Relaxed structures: Mo(110) on VC(110) (rock salt structure)

The metal film is strained to fit the substrate, and the learned potential PET-MAD placed it. DFT then relaxed the substrate's upper half and the film's two nearest planes, with the rest of the film rigid.

The substrate's slab alone (24 C and 24 V atoms), relaxed in r2SCAN+rVV10:
48
Lattice="2.9262 4.1383 0 -8.7786 4.1383 0 0 0 27.0745" pbc="T T F"
C -2.925 2.072 5.5
C 0.002 2.072 5.5
C -5.851 6.21 5.5
C -2.925 6.21 5.5
V 0.001 0.001 5.727
V -5.851 4.139 5.727
V -2.925 4.139 5.727
V 0.001 4.139 5.727
V -4.388 2.07 6.954
V -1.462 2.07 6.954
V 1.464 2.07 6.954
C -7.315 4.139 6.979
C -4.389 4.139 6.979
C -1.463 4.139 6.979
C 1.464 4.139 6.979
V -4.388 6.209 6.954
V 0 0 8.469
C -2.926 2.069 8.469
C 0 2.069 8.469
V -5.852 4.138 8.469
V -2.926 4.138 8.469
V 0 4.138 8.469
C -5.852 6.207 8.469
C -2.926 6.207 8.469
V -4.389 2.071 9.92
V -1.463 2.071 9.92
V 1.463 2.07 9.92
C -7.315 4.139 9.918
C -4.389 4.139 9.918
C -1.463 4.139 9.918
C 1.463 4.139 9.918
V -4.389 6.209 9.92
C -2.926 2.068 11.415
C 0 2.068 11.415
V -5.852 4.137 11.445
V -2.926 4.137 11.445
V 0 4.137 11.445
V 2.926 4.137 11.445
C -5.853 6.207 11.415
C -2.926 6.207 11.415
V -1.463 2.068 12.665
V 1.463 2.069 12.665
V -4.39 6.207 12.665
V -1.463 6.207 12.665
C -7.316 4.137 12.893
C -4.39 4.137 12.893
C -1.463 4.137 12.893
C 1.463 4.137 12.893

The strained film alone (28 Mo atoms), relaxed in r2SCAN+rVV10:
28
Lattice="2.9262 4.1383 0 -8.7786 4.1383 0 0 0 27.0745" pbc="T T F"
Mo -2.125 1.086 15.286
Mo 0.383 2.268 15.286
Mo -4.215 2.859 15.286
Mo -1.707 4.042 15.286
Mo -6.305 4.633 15.286
Mo -3.797 5.815 15.286
Mo -5.887 7.589 15.286
Mo 0.174 0.79 17.41
Mo -1.916 2.564 17.41
Mo -6.514 3.155 17.41
Mo 0.592 3.746 17.41
Mo -4.006 4.337 17.41
Mo -1.498 5.52 17.41
Mo -6.096 6.111 17.41
Mo -2.124 1.086 19.63
Mo 0.384 2.268 19.63
Mo -4.214 2.86 19.63
Mo -1.706 4.042 19.63
Mo -6.304 4.633 19.63
Mo -3.796 5.816 19.63
Mo -5.886 7.589 19.63
Mo 0.175 0.791 21.853
Mo -1.915 2.564 21.853
Mo -6.513 3.155 21.853
Mo 0.593 3.746 21.853
Mo -4.005 4.338 21.853
Mo -1.497 5.52 21.853
Mo -6.095 6.111 21.853
